Relaxed surfaces of CaF2 (Pnma)

Miller indices refer to the conventional cell with roughly a = 5.9 Å, b = 3.6 Å, c = 7.0 Å. A slab's termination, or an adsorbate's site, needn't be the most stable one. Unless it was free, the lattice is the bulk crystal's, which may come from another functional.

A (001) slab (8 Ca and 16 F atoms), relaxed in r2SCAN:
24
Lattice="3.5631 0 0 0 5.9267 0 0 0 27.7723" pbc="T T F"
F 0.891 3.204 7.482
F 2.672 0.767 8.006
Ca 2.672 4.438 8.053
Ca 0.891 1.522 9.252
F 0.891 5.141 9.257
F 2.672 3.019 9.769
F 2.672 0.011 11.059
Ca 0.891 4.427 11.441
F 0.891 2.067 11.541
F 2.672 3.746 12.686
Ca 2.672 1.438 12.873
F 0.891 5.773 13.319
F 0.891 2.81 14.454
Ca 2.672 4.402 14.899
F 2.672 0.783 15.086
F 0.891 5.03 16.231
Ca 0.891 1.463 16.332
F 2.672 2.975 16.713
F 2.672 0.055 18.004
F 0.891 2.178 18.515
Ca 0.891 4.485 18.521
Ca 2.672 1.474 19.72
F 2.672 3.731 19.766
F 0.891 0.24 20.29

A (011) slab (16 Ca and 32 F atoms), relaxed in r2SCAN:
48
Lattice="5.9267 0 0 0 7.8299 0 0 0 27.1686" pbc="T T F"
F 2.481 0.199 7.724
F 0.482 4.114 7.724
F 4.966 1.867 8.21
F 3.924 5.782 8.21
Ca 1.312 1.98 8.523
Ca 1.651 5.895 8.523
Ca 4.637 3.885 9.181
Ca 4.253 7.8 9.181
F 2.379 3.853 9.333
F 0.584 7.768 9.333
F 2.885 1.408 10.227
F 0.079 5.323 10.227
F 0.201 2.508 10.633
F 2.762 6.423 10.633
F 4.992 0.106 11.416
F 3.898 4.021 11.416
Ca 1.385 0.292 11.575
Ca 1.578 4.207 11.575
Ca 4.433 2.063 12.426
Ca 4.457 5.978 12.426
F 2.122 2.247 12.579
F 0.841 6.162 12.579
F 5.834 3.71 13.356
F 3.056 7.625 13.356
F 0.093 0.877 13.812
F 2.871 4.792 13.812
F 3.804 2.34 14.589
F 5.086 6.255 14.589
Ca 1.494 2.524 14.743
Ca 1.469 6.439 14.743
Ca 4.348 0.38 15.593
Ca 4.542 4.295 15.593
F 2.029 0.567 15.753
F 0.935 4.481 15.753
F 5.726 2.079 16.536
F 3.164 5.994 16.536
F 3.042 3.179 16.941
F 5.848 7.094 16.941
F 3.548 0.734 17.836
F 5.342 4.649 17.836
Ca 1.29 0.702 17.987
Ca 1.674 4.617 17.987
Ca 4.614 2.607 18.646
Ca 4.276 6.522 18.646
F 0.961 2.72 18.958
F 2.003 6.635 18.958
F 5.444 0.473 19.444
F 3.446 4.388 19.444

A (010) slab (12 Ca and 24 F atoms), relaxed in r2SCAN:
36
Lattice="5.9267 0 0 0 6.9722 0 0 0 23.9277" pbc="T T F"
F 3.617 4.227 7.184
F 0.654 6.231 7.184
F 3.199 1.135 7.72
F 0.236 2.351 7.72
Ca 1.444 4.22 7.702
Ca 4.407 6.238 7.702
Ca 1.436 0.787 9.121
Ca 4.399 2.699 9.121
F 5.666 4.686 9.221
F 2.702 5.772 9.221
F 5.111 0.491 9.373
F 2.148 2.995 9.373
F 3.806 4.02 11.037
F 0.843 6.439 11.037
F 3.082 1.121 11.063
F 0.119 2.365 11.063
Ca 1.489 4.26 11.169
Ca 4.452 6.198 11.169
Ca 1.475 0.774 12.758
Ca 4.438 2.712 12.758
F 5.084 0.533 12.891
F 2.12 2.953 12.891
F 5.808 4.607 12.864
F 2.845 5.851 12.864
F 3.779 3.977 14.555
F 0.815 6.482 14.555
F 3.225 1.2 14.706
F 0.261 2.286 14.706
Ca 1.527 4.274 14.807
Ca 4.491 6.185 14.807
Ca 1.52 0.734 16.226
Ca 4.483 2.752 16.226
F 5.691 4.621 16.208
F 2.728 5.837 16.208
F 5.273 0.741 16.743
F 2.31 2.745 16.743

A (100) slab (8 Ca and 16 F atoms), relaxed in r2SCAN:
24
Lattice="3.5631 0 0 0 6.9722 0 0 0 26.6245" pbc="T T F"
F 2.672 5.703 7.841
F 2.672 2.875 8.081
Ca 0.891 4.386 8.69
Ca 2.672 0.803 8.988
F 0.891 6.592 9.541
F 0.891 2.361 10.132
F 2.672 4.678 10.482
F 2.672 0.563 11.247
Ca 2.672 2.775 11.804
Ca 0.891 6.193 11.849
F 0.891 3.996 12.477
F 0.891 1.149 13.209
F 2.672 5.823 13.416
F 2.672 2.976 14.148
Ca 2.672 0.779 14.775
Ca 0.891 4.197 14.821
F 0.891 6.409 15.378
F 0.891 2.294 16.143
F 2.672 4.611 16.492
F 2.672 0.38 17.084
Ca 0.891 6.169 17.636
Ca 2.672 2.586 17.934
F 0.891 4.097 18.544
F 0.891 1.269 18.784
